Relaxed structures from a DFT study of the reaction Cl* + H* → HCl(g) (recombinative desorption) at two neighbouring rebonded atoms at a step's foot (Si-Cl and Si-H) on otherwise Cl-covered Si(001)-2×1 with rebonded SB steps

They can include metastable forms and reference structures, such as a clean host or a free molecule. Learned potentials proposed many of the starting structures, and made any amorphous part.

A slab (Cl27H65Si204), relaxed in r2SCAN+rVV10 with the first 128 atoms held:
296
Lattice="15.3748 0 0 0 30.7495 0 0 0 22.5" pbc="T T F"
H 1.922 0.789 6
H 5.766 0.789 6
H 9.609 0.789 6
H 13.453 0.789 6
H 1.922 3.055 6
H 5.766 3.055 6
H 9.609 3.055 6
H 13.453 3.055 6
H 1.922 4.633 6
H 5.766 4.633 6
H 9.609 4.633 6
H 13.453 4.633 6
H 1.922 6.899 6
H 5.766 6.899 6
H 9.609 6.899 6
H 13.453 6.899 6
H 1.922 8.476 6
H 5.766 8.476 6
H 9.609 8.476 6
H 13.453 8.476 6
H 1.922 10.742 6
H 5.766 10.742 6
H 9.609 10.742 6
H 13.453 10.742 6
H 1.922 12.32 6
H 5.766 12.32 6
H 9.609 12.32 6
H 13.453 12.32 6
H 1.922 14.586 6
H 5.766 14.586 6
H 9.609 14.586 6
H 13.453 14.586 6
H 1.922 16.164 6
H 5.766 16.164 6
H 9.609 16.164 6
H 13.453 16.164 6
H 1.922 18.43 6
H 5.766 18.43 6
H 9.609 18.43 6
H 13.453 18.43 6
H 1.922 20.007 6
H 5.766 20.007 6
H 9.609 20.007 6
H 13.453 20.007 6
H 1.922 22.273 6
H 5.766 22.273 6
H 9.609 22.273 6
H 13.453 22.273 6
H 1.922 23.851 6
H 5.766 23.851 6
H 9.609 23.851 6
H 13.453 23.851 6
H 1.922 26.117 6
H 5.766 26.117 6
H 9.609 26.117 6
H 13.453 26.117 6
H 1.922 27.695 6
H 5.766 27.695 6
H 9.609 27.695 6
H 13.453 27.695 6
H 1.922 29.961 6
H 5.766 29.961 6
H 9.609 29.961 6
H 13.453 29.961 6
Si 1.922 1.922 6.968
Si 5.766 1.922 6.968
Si 9.609 1.922 6.968
Si 13.453 1.922 6.968
Si 1.922 5.766 6.968
Si 5.766 5.766 6.968
Si 9.609 5.766 6.968
Si 13.453 5.766 6.968
Si 1.922 9.609 6.968
Si 5.766 9.609 6.968
Si 9.609 9.609 6.968
Si 13.453 9.609 6.968
Si 1.922 13.453 6.968
Si 5.766 13.453 6.968
Si 9.609 13.453 6.968
Si 13.453 13.453 6.968
Si 1.922 17.297 6.968
Si 5.766 17.297 6.968
Si 9.609 17.297 6.968
Si 13.453 17.297 6.968
Si 1.922 21.14 6.968
Si 5.766 21.14 6.968
Si 9.609 21.14 6.968
Si 13.453 21.14 6.968
Si 1.922 24.984 6.968
Si 5.766 24.984 6.968
Si 9.609 24.984 6.968
Si 13.453 24.984 6.968
Si 1.922 28.828 6.968
Si 5.766 28.828 6.968
Si 9.609 28.828 6.968
Si 13.453 28.828 6.968
Si 0 1.922 8.327
Si 3.844 1.922 8.327
Si 7.687 1.922 8.327
Si 11.531 1.922 8.327
Si 0 5.766 8.327
Si 3.844 5.766 8.327
Si 7.687 5.766 8.327
Si 11.531 5.766 8.327
Si 0 9.609 8.327
Si 3.844 9.609 8.327
Si 7.687 9.609 8.327
Si 11.531 9.609 8.327
Si 0 13.453 8.327
Si 3.844 13.453 8.327
Si 7.687 13.453 8.327
Si 11.531 13.453 8.327
Si 0 17.297 8.327
Si 3.844 17.297 8.327
Si 7.687 17.297 8.327
Si 11.531 17.297 8.327
Si 0 21.14 8.327
Si 3.844 21.14 8.327
Si 7.687 21.14 8.327
Si 11.531 21.14 8.327
Si 0 24.984 8.327
Si 3.844 24.984 8.327
Si 7.687 24.984 8.327
Si 11.531 24.984 8.327
Si 0 28.828 8.327
Si 3.844 28.828 8.327
Si 7.687 28.828 8.327
Si 11.531 28.828 8.327
Si 0.001 3.844 9.632
Si 3.844 3.844 9.632
Si 7.688 3.844 9.632
Si 11.531 3.843 9.632
Si 3.861 11.527 9.621
Si 7.67 11.528 9.619
Si 11.547 11.529 9.618
Si 15.36 11.527 9.619
Si 3.859 26.91 9.62
Si 7.671 26.908 9.619
Si 11.547 26.909 9.619
Si 15.359 26.909 9.62
Si 3.868 15.381 9.67
Si 7.664 15.381 9.67
Si 11.556 15.381 9.669
Si 15.35 15.38 9.67
Si 3.877 19.219 9.709
Si 7.655 19.218 9.71
Si 11.564 19.219 9.709
Si 15.343 19.219 9.709
Si 3.868 23.056 9.669
Si 7.662 23.056 9.67
Si 11.555 23.056 9.669
Si 15.35 23.056 9.67
Si 3.845 7.72 9.79
Si 7.686 7.721 9.79
Si 11.534 7.719 9.789
Si 15.372 7.72 9.791
Si 3.845 30.717 9.789
Si 7.683 30.717 9.79
Si 11.533 30.717 9.789
Si 15.373 30.717 9.79
Si 1.922 11.514 10.887
Si 9.608 11.517 10.881
Si 1.922 26.921 10.885
Si 9.609 26.921 10.885
Si 1.922 3.843 10.952
Si 5.766 3.844 10.951
Si 9.61 3.845 10.953
Si 13.454 3.843 10.952
Si 5.767 11.584 10.961
Si 13.454 11.585 10.955
Si 1.921 15.389 10.956
Si 9.61 15.388 10.955
Si 1.923 19.219 11.004
Si 9.61 19.218 11.004
Si 1.921 23.049 10.954
Si 9.609 23.048 10.954
Si 5.765 26.851 10.957
Si 13.453 26.85 10.957
Si 5.766 15.428 11.071
Si 13.452 15.427 11.072
Si 5.766 23.007 11.072
Si 13.452 23.007 11.071
Si 1.922 7.766 11.225
Si 5.766 7.783 11.236
Si 9.611 7.77 11.225
Si 13.453 7.786 11.236
Si 5.766 19.218 11.168
Si 13.453 19.218 11.168
Si 1.922 30.67 11.226
Si 5.764 30.654 11.236
Si 9.609 30.671 11.225
Si 13.453 30.652 11.235
Si 1.923 13.417 12.187
Si 9.609 13.416 12.185
Si 1.922 25.019 12.187
Si 9.609 25.019 12.186
Si 5.765 13.474 12.341
Si 13.451 13.472 12.34
Si 1.923 17.277 12.309
Si 9.611 17.275 12.307
Si 1.923 21.162 12.308
Si 9.61 21.161 12.308
Si 5.766 24.963 12.34
Si 13.452 24.962 12.341
Si 1.922 1.992 12.425
Si 5.767 1.988 12.423
Si 9.611 1.992 12.424
Si 13.452 1.985 12.423
Si 1.922 5.694 12.423
Si 5.766 5.7 12.422
Si 9.61 5.698 12.422
Si 13.454 5.701 12.421
Si 1.92 9.845 12.528
Si 9.621 9.853 12.519
Si 13.441 9.878 12.549
Si 5.766 17.274 12.547
Si 13.452 17.274 12.548
Si 5.766 21.162 12.549
Si 13.453 21.163 12.547
Si 1.923 28.591 12.525
Si 5.766 28.563 12.547
Si 9.61 28.591 12.524
Si 13.454 28.562 12.548
Si 5.768 9.871 12.553
Si 3.845 2.628 13.634
Si 7.687 2.631 13.633
Si 11.533 2.63 13.636
Si 15.373 2.629 13.634
Si -0.001 5.057 13.632
Si 3.845 5.056 13.633
Si 7.687 5.059 13.633
Si 11.533 5.058 13.629
Si 0.051 13.132 13.582
Si 3.793 13.134 13.586
Si 7.739 13.132 13.581
Si 11.478 13.121 13.583
Si 0.051 25.304 13.584
Si 3.793 25.306 13.584
Si 7.739 25.304 13.584
Si 11.479 25.306 13.584
Si 0.011 10.627 13.732
Si 3.824 10.627 13.739
Si 7.718 10.627 13.729
Si 0.019 27.809 13.737
Si 3.825 27.81 13.737
Si 7.706 27.809 13.736
Si 11.512 27.81 13.736
Si 11.51 10.624 13.753
Si 0.104 17.181 13.8
Si 3.739 17.181 13.803
Si 7.793 17.178 13.799
Si 11.427 17.178 13.802
Si 0.105 21.258 13.8
Si 3.741 21.258 13.801
Si 7.793 21.254 13.802
Si 11.427 21.255 13.802
Si 0.699 15.065 14.905
Si 3.141 15.067 14.908
Si 8.391 15.065 14.904
Si 10.831 15.06 14.904
Si 0.702 23.37 14.908
Si 3.143 23.372 14.909
Si 8.388 23.369 14.907
Si 10.83 23.37 14.908
Si 0.706 19.218 14.977
Si 3.139 19.219 14.98
Si 8.393 19.215 14.978
Si 10.826 19.216 14.981
H 11.497 10.128 15.156
Cl 0 1.909 15.565
Cl 3.846 1.904 15.564
Cl 7.688 1.918 15.566
Cl 11.533 1.919 15.571
Cl 0.002 5.781 15.562
Cl 3.845 5.778 15.564
Cl 7.686 5.782 15.564
Cl 11.533 5.781 15.561
Cl 3.828 9.935 15.684
Cl 7.772 9.933 15.676
Cl 15.351 9.933 15.679
Cl 0.017 28.508 15.679
Cl 3.828 28.506 15.68
Cl 7.707 28.506 15.678
Cl 11.514 28.509 15.678
Cl 0.04 15.097 16.859
Cl 3.794 15.101 16.864
Cl 7.731 15.096 16.857
Cl 11.487 15.097 16.86
Cl 0.03 19.216 16.925
Cl 3.812 19.222 16.929
Cl 7.711 19.212 16.925
Cl 11.499 19.217 16.93
Cl 0.046 23.342 16.863
Cl 3.801 23.346 16.862
Cl 7.728 23.341 16.861
Cl 11.488 23.343 16.862

A slab (Cl26H64Si204), relaxed in r2SCAN+rVV10 with the first 128 atoms held:
294
Lattice="15.3748 0 0 0 30.7495 0 0 0 22.5" pbc="T T F"
H 1.922 0.789 6
H 5.766 0.789 6
H 9.609 0.789 6
H 13.453 0.789 6
H 1.922 3.055 6
H 5.766 3.055 6
H 9.609 3.055 6
H 13.453 3.055 6
H 1.922 4.633 6
H 5.766 4.633 6
H 9.609 4.633 6
H 13.453 4.633 6
H 1.922 6.899 6
H 5.766 6.899 6
H 9.609 6.899 6
H 13.453 6.899 6
H 1.922 8.476 6
H 5.766 8.476 6
H 9.609 8.476 6
H 13.453 8.476 6
H 1.922 10.742 6
H 5.766 10.742 6
H 9.609 10.742 6
H 13.453 10.742 6
H 1.922 12.32 6
H 5.766 12.32 6
H 9.609 12.32 6
H 13.453 12.32 6
H 1.922 14.586 6
H 5.766 14.586 6
H 9.609 14.586 6
H 13.453 14.586 6
H 1.922 16.164 6
H 5.766 16.164 6
H 9.609 16.164 6
H 13.453 16.164 6
H 1.922 18.43 6
H 5.766 18.43 6
H 9.609 18.43 6
H 13.453 18.43 6
H 1.922 20.007 6
H 5.766 20.007 6
H 9.609 20.007 6
H 13.453 20.007 6
H 1.922 22.273 6
H 5.766 22.273 6
H 9.609 22.273 6
H 13.453 22.273 6
H 1.922 23.851 6
H 5.766 23.851 6
H 9.609 23.851 6
H 13.453 23.851 6
H 1.922 26.117 6
H 5.766 26.117 6
H 9.609 26.117 6
H 13.453 26.117 6
H 1.922 27.695 6
H 5.766 27.695 6
H 9.609 27.695 6
H 13.453 27.695 6
H 1.922 29.961 6
H 5.766 29.961 6
H 9.609 29.961 6
H 13.453 29.961 6
Si 1.922 1.922 6.968
Si 5.766 1.922 6.968
Si 9.609 1.922 6.968
Si 13.453 1.922 6.968
Si 1.922 5.766 6.968
Si 5.766 5.766 6.968
Si 9.609 5.766 6.968
Si 13.453 5.766 6.968
Si 1.922 9.609 6.968
Si 5.766 9.609 6.968
Si 9.609 9.609 6.968
Si 13.453 9.609 6.968
Si 1.922 13.453 6.968
Si 5.766 13.453 6.968
Si 9.609 13.453 6.968
Si 13.453 13.453 6.968
Si 1.922 17.297 6.968
Si 5.766 17.297 6.968
Si 9.609 17.297 6.968
Si 13.453 17.297 6.968
Si 1.922 21.14 6.968
Si 5.766 21.14 6.968
Si 9.609 21.14 6.968
Si 13.453 21.14 6.968
Si 1.922 24.984 6.968
Si 5.766 24.984 6.968
Si 9.609 24.984 6.968
Si 13.453 24.984 6.968
Si 1.922 28.828 6.968
Si 5.766 28.828 6.968
Si 9.609 28.828 6.968
Si 13.453 28.828 6.968
Si 0 1.922 8.327
Si 3.844 1.922 8.327
Si 7.687 1.922 8.327
Si 11.531 1.922 8.327
Si 0 5.766 8.327
Si 3.844 5.766 8.327
Si 7.687 5.766 8.327
Si 11.531 5.766 8.327
Si 0 9.609 8.327
Si 3.844 9.609 8.327
Si 7.687 9.609 8.327
Si 11.531 9.609 8.327
Si 0 13.453 8.327
Si 3.844 13.453 8.327
Si 7.687 13.453 8.327
Si 11.531 13.453 8.327
Si 0 17.297 8.327
Si 3.844 17.297 8.327
Si 7.687 17.297 8.327
Si 11.531 17.297 8.327
Si 0 21.14 8.327
Si 3.844 21.14 8.327
Si 7.687 21.14 8.327
Si 11.531 21.14 8.327
Si 0 24.984 8.327
Si 3.844 24.984 8.327
Si 7.687 24.984 8.327
Si 11.531 24.984 8.327
Si 0 28.828 8.327
Si 3.844 28.828 8.327
Si 7.687 28.828 8.327
Si 11.531 28.828 8.327
Si 0.001 3.844 9.632
Si 3.844 3.844 9.632
Si 7.689 3.843 9.632
Si 11.535 3.843 9.631
Si 3.841 11.528 9.612
Si 7.682 11.529 9.623
Si 11.533 11.519 9.641
Si 15.346 11.53 9.615
Si 3.86 26.909 9.619
Si 7.671 26.909 9.619
Si 11.548 26.909 9.619
Si 15.359 26.909 9.619
Si 3.864 15.382 9.666
Si 7.664 15.382 9.667
Si 11.561 15.383 9.668
Si 15.347 15.381 9.668
Si 3.876 19.218 9.709
Si 7.656 19.218 9.709
Si 11.565 19.219 9.708
Si 15.342 19.218 9.708
Si 3.868 23.056 9.669
Si 7.663 23.056 9.669
Si 11.556 23.056 9.669
Si 15.351 23.056 9.669
Si 3.841 7.717 9.782
Si 7.698 7.72 9.788
Si 11.545 7.717 9.789
Si 15.37 7.72 9.791
Si -0.001 30.717 9.789
Si 3.846 30.718 9.79
Si 7.686 30.718 9.789
Si 11.533 30.718 9.789
Si 9.613 3.839 10.949
Si 1.909 11.514 10.884
Si 9.587 11.508 10.95
Si 5.761 11.602 10.932
Si 9.612 15.398 10.949
Si 1.922 26.921 10.885
Si 9.609 26.922 10.885
Si 1.922 3.844 10.953
Si 5.767 3.841 10.952
Si 13.455 3.846 10.954
Si 13.448 11.577 10.962
Si 1.918 15.389 10.952
Si 1.922 19.218 11.002
Si 9.611 19.221 11.001
Si 1.922 23.047 10.954
Si 9.61 23.049 10.953
Si 13.453 26.85 10.957
Si 5.766 26.85 10.957
Si 5.763 15.442 11.062
Si 13.452 15.421 11.076
Si 5.766 23.008 11.071
Si 13.453 23.007 11.071
Si 1.923 7.767 11.223
Si 5.769 7.768 11.21
Si 9.623 7.765 11.225
Si 13.457 7.806 11.245
Si 5.766 19.221 11.167
Si 13.454 19.217 11.167
Si 1.922 30.67 11.225
Si 5.767 30.653 11.235
Si 9.61 30.67 11.225
Si 13.454 30.653 11.234
Si 1.911 13.418 12.183
Si 9.645 13.443 12.197
Si 1.922 25.019 12.186
Si 9.61 25.02 12.186
Si 5.751 13.487 12.324
Si 13.439 13.465 12.343
Si 1.92 17.275 12.307
Si 9.615 17.28 12.308
Si 1.922 21.161 12.308
Si 9.611 21.162 12.308
Si 5.766 24.962 12.342
Si 13.453 24.962 12.341
Si 1.923 1.991 12.424
Si 5.768 1.986 12.425
Si 9.612 1.991 12.425
Si 13.455 1.986 12.421
Si 1.923 5.697 12.423
Si 5.766 5.699 12.419
Si 9.619 5.692 12.415
Si 13.456 5.711 12.417
Si 1.927 9.844 12.526
Si 5.758 9.855 12.505
Si 5.766 17.278 12.548
Si 13.453 17.272 12.545
Si 5.766 21.164 12.548
Si 13.453 21.162 12.546
Si 1.922 28.591 12.524
Si 5.766 28.563 12.548
Si 9.61 28.591 12.524
Si 13.453 28.563 12.547
Si 9.771 9.789 12.615
Si 13.403 9.89 12.562
Si 7.776 10.722 13.366
Si 7.74 13.188 13.544
Si 0 2.632 13.631
Si 3.846 2.631 13.632
Si 7.689 2.636 13.633
Si 11.537 2.63 13.631
Si 3.845 5.057 13.63
Si 7.693 5.064 13.621
Si 11.54 5.056 13.628
Si 15.373 5.058 13.63
Si 0.043 13.121 13.58
Si 3.787 13.141 13.574
Si 11.485 13.091 13.609
Si 0.052 25.305 13.583
Si 3.792 25.305 13.583
Si 7.74 25.306 13.583
Si 11.48 25.306 13.582
Si 0.003 10.611 13.721
Si 3.838 10.645 13.724
Si 0.019 27.808 13.735
Si 3.825 27.808 13.735
Si 7.707 27.809 13.736
Si 11.512 27.809 13.735
Si 0.103 17.177 13.8
Si 3.738 17.182 13.8
Si 7.796 17.186 13.797
Si 11.43 17.18 13.802
Si 0.104 21.256 13.801
Si 3.739 21.257 13.801
Si 7.793 21.258 13.8
Si 11.428 21.258 13.801
Si 11.572 10.541 14.006
Si 0.696 15.058 14.899
Si 3.137 15.069 14.902
Si 8.417 15.086 14.914
Si 10.86 15.052 14.891
Si 0.701 23.371 14.904
Si 3.142 23.371 14.904
Si 8.39 23.372 14.904
Si 10.831 23.372 14.904
Si 0.705 19.216 14.977
Si 3.137 19.219 14.977
Si 8.397 19.222 14.978
Si 10.829 19.219 14.977
Cl 7.7 5.81 15.546
Cl 0.001 1.917 15.564
Cl 3.844 1.917 15.565
Cl 7.689 1.932 15.57
Cl 11.534 1.914 15.564
Cl 0.003 5.77 15.564
Cl 3.85 5.774 15.563
Cl 11.532 5.771 15.562
Cl 0.009 9.928 15.673
Cl 3.894 9.948 15.669
Cl 0.018 28.499 15.68
Cl 3.826 28.5 15.68
Cl 7.706 28.502 15.68
Cl 11.513 28.5 15.68
Cl 0.047 15.088 16.856
Cl 3.802 15.086 16.854
Cl 7.743 15.098 16.862
Cl 11.504 15.102 16.854
Cl 0.035 19.218 16.927
Cl 3.809 19.217 16.927
Cl 7.723 19.219 16.927
Cl 11.498 19.222 16.927
Cl 0.043 23.346 16.858
Cl 3.801 23.346 16.858
Cl 7.731 23.347 16.858
Cl 11.489 23.348 16.858

A slab (Cl26H64Si204), relaxed in r2SCAN+rVV10 with the first 128 atoms held:
294
Lattice="15.3748 0 0 0 30.7495 0 0 0 22.5" pbc="T T F"
H 1.922 0.789 6
H 5.766 0.789 6
H 9.609 0.789 6
H 13.453 0.789 6
H 1.922 3.055 6
H 5.766 3.055 6
H 9.609 3.055 6
H 13.453 3.055 6
H 1.922 4.633 6
H 5.766 4.633 6
H 9.609 4.633 6
H 13.453 4.633 6
H 1.922 6.899 6
H 5.766 6.899 6
H 9.609 6.899 6
H 13.453 6.899 6
H 1.922 8.476 6
H 5.766 8.476 6
H 9.609 8.476 6
H 13.453 8.476 6
H 1.922 10.742 6
H 5.766 10.742 6
H 9.609 10.742 6
H 13.453 10.742 6
H 1.922 12.32 6
H 5.766 12.32 6
H 9.609 12.32 6
H 13.453 12.32 6
H 1.922 14.586 6
H 5.766 14.586 6
H 9.609 14.586 6
H 13.453 14.586 6
H 1.922 16.164 6
H 5.766 16.164 6
H 9.609 16.164 6
H 13.453 16.164 6
H 1.922 18.43 6
H 5.766 18.43 6
H 9.609 18.43 6
H 13.453 18.43 6
H 1.922 20.007 6
H 5.766 20.007 6
H 9.609 20.007 6
H 13.453 20.007 6
H 1.922 22.273 6
H 5.766 22.273 6
H 9.609 22.273 6
H 13.453 22.273 6
H 1.922 23.851 6
H 5.766 23.851 6
H 9.609 23.851 6
H 13.453 23.851 6
H 1.922 26.117 6
H 5.766 26.117 6
H 9.609 26.117 6
H 13.453 26.117 6
H 1.922 27.695 6
H 5.766 27.695 6
H 9.609 27.695 6
H 13.453 27.695 6
H 1.922 29.961 6
H 5.766 29.961 6
H 9.609 29.961 6
H 13.453 29.961 6
Si 1.922 1.922 6.968
Si 5.766 1.922 6.968
Si 9.609 1.922 6.968
Si 13.453 1.922 6.968
Si 1.922 5.766 6.968
Si 5.766 5.766 6.968
Si 9.609 5.766 6.968
Si 13.453 5.766 6.968
Si 1.922 9.609 6.968
Si 5.766 9.609 6.968
Si 9.609 9.609 6.968
Si 13.453 9.609 6.968
Si 1.922 13.453 6.968
Si 5.766 13.453 6.968
Si 9.609 13.453 6.968
Si 13.453 13.453 6.968
Si 1.922 17.297 6.968
Si 5.766 17.297 6.968
Si 9.609 17.297 6.968
Si 13.453 17.297 6.968
Si 1.922 21.14 6.968
Si 5.766 21.14 6.968
Si 9.609 21.14 6.968
Si 13.453 21.14 6.968
Si 1.922 24.984 6.968
Si 5.766 24.984 6.968
Si 9.609 24.984 6.968
Si 13.453 24.984 6.968
Si 1.922 28.828 6.968
Si 5.766 28.828 6.968
Si 9.609 28.828 6.968
Si 13.453 28.828 6.968
Si 0 1.922 8.327
Si 3.844 1.922 8.327
Si 7.687 1.922 8.327
Si 11.531 1.922 8.327
Si 0 5.766 8.327
Si 3.844 5.766 8.327
Si 7.687 5.766 8.327
Si 11.531 5.766 8.327
Si 0 9.609 8.327
Si 3.844 9.609 8.327
Si 7.687 9.609 8.327
Si 11.531 9.609 8.327
Si 0 13.453 8.327
Si 3.844 13.453 8.327
Si 7.687 13.453 8.327
Si 11.531 13.453 8.327
Si 0 17.297 8.327
Si 3.844 17.297 8.327
Si 7.687 17.297 8.327
Si 11.531 17.297 8.327
Si 0 21.14 8.327
Si 3.844 21.14 8.327
Si 7.687 21.14 8.327
Si 11.531 21.14 8.327
Si 0 24.984 8.327
Si 3.844 24.984 8.327
Si 7.687 24.984 8.327
Si 11.531 24.984 8.327
Si 0 28.828 8.327
Si 3.844 28.828 8.327
Si 7.687 28.828 8.327
Si 11.531 28.828 8.327
Si 0 3.844 9.632
Si 3.844 3.844 9.632
Si 7.684 3.843 9.631
Si 11.53 3.843 9.632
Si 0.003 11.528 9.612
Si 3.872 11.53 9.615
Si 7.683 11.52 9.64
Si 11.537 11.529 9.621
Si 3.86 26.909 9.619
Si 7.671 26.909 9.619
Si 11.547 26.909 9.619
Si 15.359 26.909 9.619
Si 3.872 15.381 9.668
Si 7.658 15.383 9.668
Si 11.554 15.382 9.667
Si 15.355 15.382 9.667
Si 3.876 19.219 9.708
Si 7.653 19.219 9.708
Si 11.563 19.219 9.709
Si 15.342 19.218 9.709
Si 3.868 23.056 9.669
Si 7.663 23.056 9.669
Si 11.555 23.056 9.669
Si 15.35 23.056 9.669
Si 0.003 7.717 9.783
Si 3.849 7.721 9.792
Si 7.674 7.717 9.789
Si 11.52 7.72 9.788
Si 3.845 30.717 9.789
Si 7.685 30.717 9.789
Si 11.533 30.718 9.789
Si 15.372 30.717 9.789
Si 9.606 3.84 10.95
Si 1.934 11.514 10.885
Si 9.63 11.511 10.945
Si 13.457 11.603 10.931
Si 9.606 15.399 10.949
Si 1.922 26.921 10.885
Si 9.609 26.922 10.885
Si 1.922 3.843 10.953
Si 5.764 3.847 10.955
Si 13.452 3.841 10.952
Si 5.769 11.577 10.962
Si 1.925 15.389 10.952
Si 1.922 19.218 11.002
Si 9.608 19.222 11.001
Si 1.922 23.047 10.954
Si 9.609 23.049 10.953
Si 5.765 26.85 10.957
Si 13.453 26.85 10.957
Si 5.766 15.421 11.076
Si 13.455 15.442 11.062
Si 5.765 23.007 11.071
Si 13.453 23.008 11.071
Si 1.92 7.767 11.224
Si 5.761 7.806 11.245
Si 9.596 7.765 11.226
Si 13.449 7.768 11.21
Si 5.764 19.217 11.167
Si 13.452 19.221 11.167
Si 1.922 30.67 11.225
Si 5.765 30.653 11.234
Si 9.608 30.669 11.225
Si 13.452 30.652 11.235
Si 1.933 13.418 12.184
Si 9.574 13.444 12.196
Si 1.922 25.019 12.186
Si 9.609 25.02 12.186
Si 5.779 13.465 12.344
Si 13.468 13.488 12.325
Si 1.923 17.275 12.308
Si 9.603 17.281 12.308
Si 1.922 21.161 12.308
Si 9.608 21.163 12.308
Si 5.765 24.962 12.341
Si 13.453 24.962 12.342
Si 1.921 1.991 12.424
Si 5.764 1.986 12.421
Si 9.607 1.99 12.424
Si 13.452 1.985 12.423
Si 1.921 5.696 12.423
Si 5.762 5.711 12.417
Si 9.6 5.692 12.419
Si 13.452 5.699 12.421
Si 1.917 9.844 12.527
Si 13.461 9.855 12.505
Si 5.765 17.273 12.545
Si 13.453 17.278 12.548
Si 5.765 21.162 12.546
Si 13.453 21.164 12.548
Si 1.922 28.591 12.524
Si 5.765 28.563 12.547
Si 9.609 28.591 12.524
Si 13.453 28.563 12.548
Si 9.447 9.793 12.609
Si 5.815 9.89 12.562
Si 11.443 10.724 13.363
Si 11.478 13.19 13.544
Si 3.844 2.632 13.631
Si 7.683 2.63 13.631
Si 11.53 2.632 13.63
Si 15.373 2.63 13.632
Si -0.001 5.056 13.63
Si 3.846 5.058 13.63
Si 7.678 5.056 13.629
Si 11.527 5.058 13.624
Si 0.056 13.141 13.575
Si 3.801 13.121 13.581
Si 7.733 13.092 13.608
Si 0.052 25.305 13.583
Si 3.792 25.305 13.583
Si 7.739 25.306 13.582
Si 11.479 25.306 13.583
Si 0.006 10.645 13.724
Si 3.84 10.611 13.721
Si 0.019 27.808 13.735
Si 3.824 27.808 13.735
Si 7.706 27.809 13.735
Si 11.511 27.809 13.735
Si 0.106 17.182 13.8
Si 3.74 17.178 13.801
Si 7.788 17.18 13.802
Si 11.423 17.187 13.797
Si 0.104 21.257 13.801
Si 3.739 21.256 13.801
Si 7.79 21.258 13.801
Si 11.426 21.259 13.8
Si 7.648 10.543 14.003
Si 0.706 15.07 14.903
Si 3.148 15.058 14.899
Si 8.359 15.053 14.891
Si 10.801 15.087 14.914
Si 0.702 23.371 14.904
Si 3.142 23.371 14.904
Si 8.388 23.372 14.904
Si 10.828 23.373 14.904
Si 0.707 19.219 14.978
Si 3.139 19.216 14.977
Si 8.389 19.219 14.977
Si 10.821 19.223 14.978
Cl -0.001 1.917 15.565
Cl 3.843 1.917 15.564
Cl 7.685 1.915 15.564
Cl 11.53 1.922 15.565
Cl 3.841 5.77 15.564
Cl 7.685 5.769 15.564
Cl 11.529 5.782 15.556
Cl 15.371 5.774 15.564
Cl 3.836 9.928 15.674
Cl 15.323 9.947 15.668
Cl 0.018 28.5 15.68
Cl 3.826 28.499 15.68
Cl 7.705 28.5 15.68
Cl 11.513 28.501 15.68
Cl 0.042 15.087 16.855
Cl 3.797 15.088 16.857
Cl 7.714 15.102 16.854
Cl 11.475 15.097 16.862
Cl 0.035 19.217 16.927
Cl 3.809 19.218 16.927
Cl 7.72 19.222 16.928
Cl 11.495 19.219 16.927
Cl 0.043 23.347 16.858
Cl 3.801 23.346 16.858
Cl 7.729 23.348 16.858
Cl 11.487 23.347 16.858
